Relaxed structures: GaN/Al0.375Ga0.625N on Al0.75Ga0.25N(0001)

Each layer is strained to the substrate's lattice, and an alloy is one quasirandom cell.

Bulk Al0.375Ga0.625N, strained in its (0001) plane (6 Al, 10 Ga and 16 N atoms), relaxed in r2SCAN+rVV10:
32
Lattice="6.244 0 0 -3.122 5.4075 0 0 0 10.2682" pbc="T T T"
N 1.523 0.919 0.615
N 4.721 0.917 0.604
N 3.119 3.611 0.582
N 0.001 3.567 0.658
Ga 3.124 1.804 1.249
Al -0.002 1.799 1.269
Ga -1.566 4.507 1.276
Ga 1.564 4.509 1.277
N -0.004 1.842 3.168
N 3.124 1.805 3.193
N -1.53 4.485 3.228
N 1.529 4.488 3.221
Ga 1.555 0.906 3.84
Al 0.002 3.599 3.844
Ga 4.688 0.903 3.851
Ga 3.119 3.605 3.863
N 0.036 3.622 5.748
N 1.563 0.904 5.779
N 4.682 0.864 5.801
N 3.089 3.62 5.812
Ga -0.001 1.807 6.43
Ga -1.554 4.503 6.428
Al 1.556 4.505 6.423
Ga 3.124 1.8 6.454
N 1.591 4.527 8.322
N 0.001 1.764 8.375
N 3.122 1.799 8.414
N -1.59 4.527 8.38
Al 1.557 0.902 8.991
Al 4.687 0.895 8.979
Ga 0.006 3.605 8.986
Al 3.116 3.61 8.965

A superlattice of the two layers (8 Al, 40 Ga and 48 N atoms), relaxed in r2SCAN:
96
Lattice="6.244 0 0 -3.122 5.4075 0 0 0 31.0903" pbc="T T T"
N -0.002 3.602 0.595
N 1.558 0.904 0.655
N 4.683 0.904 0.657
N 3.121 3.605 0.664
Ga -0.001 1.812 1.314
Ga 3.12 1.802 1.322
Ga -1.553 4.503 1.306
Ga 1.55 4.503 1.306
N -0.002 1.805 3.259
N 3.12 1.801 3.264
N -1.559 4.504 3.255
N 1.556 4.504 3.254
Ga 1.558 0.899 3.925
Ga 4.682 0.899 3.924
Ga -0.002 3.605 3.931
Ga 3.12 3.606 3.921
N 1.559 0.899 5.871
N 4.682 0.899 5.871
N -0.002 3.604 5.875
N 3.12 3.604 5.868
Ga -0.002 1.8 6.538
Ga 3.12 1.801 6.535
Ga -1.564 4.504 6.538
Ga 1.56 4.504 6.538
N -0.001 1.799 8.484
N 3.121 1.8 8.482
N -1.563 4.503 8.484
N 1.56 4.503 8.484
Ga 1.56 0.898 9.149
Ga 4.681 0.898 9.149
Ga -0.001 3.602 9.149
Ga 3.121 3.601 9.152
N 1.561 0.898 11.094
N 4.681 0.898 11.095
N -0.001 3.602 11.095
N 3.121 3.601 11.1
Ga 0 1.799 11.759
Ga 3.121 1.798 11.766
Ga -1.561 4.504 11.763
Ga 1.559 4.504 11.764
N 0.001 1.799 13.701
N 3.122 1.797 13.714
N -1.559 4.506 13.71
N 1.559 4.505 13.71
Ga 1.557 0.899 14.381
Ga 4.688 0.9 14.379
Ga 0 3.598 14.373
Ga 3.122 3.604 14.368
N 1.525 0.917 16.334
N 4.721 0.918 16.33
N 0 3.561 16.32
N 3.123 3.606 16.308
Al 0 1.805 16.969
Ga 3.124 1.8 16.962
Ga -1.555 4.501 16.975
Ga 1.557 4.503 16.97
N -0.001 1.846 18.865
N 3.125 1.805 18.898
N -1.525 4.484 18.924
N 1.527 4.486 18.914
Ga 1.555 0.906 19.54
Ga 4.691 0.902 19.549
Al 0.004 3.6 19.548
Ga 3.12 3.608 19.561
N 0.037 3.624 21.446
N 1.563 0.906 21.475
N 4.685 0.865 21.495
N 3.09 3.624 21.506
Ga 0.001 1.809 22.13
Ga 3.125 1.802 22.146
Ga -1.553 4.506 22.128
Al 1.558 4.507 22.121
N 1.593 4.53 24.014
N 0.002 1.768 24.069
N 3.123 1.802 24.103
N -1.589 4.53 24.074
Al 1.559 0.906 24.684
Al 4.688 0.898 24.673
Ga 0.009 3.609 24.682
Al 3.117 3.613 24.66
N 3.119 3.615 26.54
N 1.524 0.924 26.568
N 4.721 0.92 26.562
N 0.003 3.572 26.616
Al 0 1.802 27.224
Ga 3.123 1.807 27.208
Ga -1.565 4.513 27.232
Ga 1.565 4.514 27.24
N -0.001 1.844 29.117
N 3.122 1.806 29.147
N -1.53 4.491 29.177
N 1.529 4.491 29.182
Ga 1.553 0.909 29.802
Ga 4.69 0.909 29.805
Al -0.001 3.599 29.792
Ga 3.122 3.608 29.816

A superlattice of the two layers (8 Al, 40 Ga and 48 N atoms), relaxed in r2SCAN:
96
Lattice="6.244 0 0 -3.122 5.4075 0 0 0 31.0903" pbc="T T T"
N 1.555 4.505 0.604
N -0.001 1.806 0.668
N 3.121 1.802 0.673
N -1.559 4.506 0.663
Ga 1.559 0.9 1.33
Ga 4.683 0.892 1.317
Ga 0.006 3.61 1.325
Ga 3.113 3.611 1.314
N 1.559 0.9 3.273
N 4.682 0.897 3.264
N 0.001 3.606 3.269
N 3.117 3.607 3.262
Ga -0.003 1.802 3.933
Ga 3.122 1.803 3.93
Ga -1.564 4.504 3.933
Ga 1.56 4.506 3.939
N -0.003 1.801 5.879
N 3.121 1.802 5.877
N -1.563 4.504 5.879
N 1.559 4.505 5.883
Ga 1.559 0.9 6.543
Ga 4.68 0.9 6.546
Ga -0.003 3.603 6.546
Ga 3.12 3.602 6.547
N 1.559 0.899 8.49
N 4.68 0.899 8.492
N -0.002 3.603 8.492
N 3.12 3.602 8.493
Ga -0.002 1.8 9.158
Ga 3.119 1.8 9.162
Ga -1.564 4.504 9.158
Ga 1.559 4.504 9.158
N -0.001 1.799 11.103
N 3.12 1.8 11.109
N -1.563 4.504 11.103
N 1.559 4.504 11.103
Ga 1.557 0.898 11.774
Ga 4.683 0.898 11.771
Ga -0.002 3.602 11.767
Ga 3.12 3.604 11.771
N 1.557 0.897 13.722
N 4.685 0.898 13.717
N -0.002 3.602 13.709
N 3.122 3.606 13.717
Ga -0.002 1.805 14.389
Ga 3.123 1.801 14.374
Ga -1.559 4.5 14.387
Ga 1.557 4.502 14.382
N -0.002 1.842 16.34
N 3.125 1.803 16.313
N -1.526 4.481 16.34
N 1.526 4.483 16.33
Ga 1.562 0.899 16.967
Ga 4.683 0.895 16.979
Al 0.004 3.605 16.977
Ga 3.119 3.605 16.981
N 1.567 0.902 18.902
N 4.683 0.862 18.925
N 0.038 3.626 18.874
N 3.09 3.622 18.929
Ga 0.002 1.807 19.551
Ga 3.126 1.801 19.577
Ga -1.553 4.504 19.555
Al 1.559 4.505 19.551
N 1.595 4.528 21.443
N 0.004 1.766 21.493
N 3.124 1.801 21.533
N -1.588 4.528 21.501
Al 1.56 0.904 22.111
Al 4.69 0.897 22.098
Ga 0.009 3.607 22.109
Al 3.119 3.611 22.089
N 1.525 0.923 23.999
N 4.723 0.92 23.988
N 0.004 3.57 24.043
N 3.121 3.613 23.968
Ga 3.127 1.806 24.637
Al 0 1.801 24.654
Ga -1.564 4.51 24.663
Ga 1.567 4.513 24.664
N -0.002 1.845 26.548
N 3.127 1.808 26.578
N -1.529 4.488 26.609
N 1.531 4.492 26.603
Ga 1.555 0.909 27.224
Ga 4.691 0.907 27.239
Al 0.004 3.602 27.223
Ga 3.12 3.61 27.249
N 0.037 3.624 29.12
N 1.56 0.906 29.161
N 4.686 0.866 29.185
N 3.089 3.626 29.192
Ga 0 1.815 29.816
Ga 3.124 1.804 29.824
Ga -1.551 4.504 29.809
Al 1.554 4.505 29.802
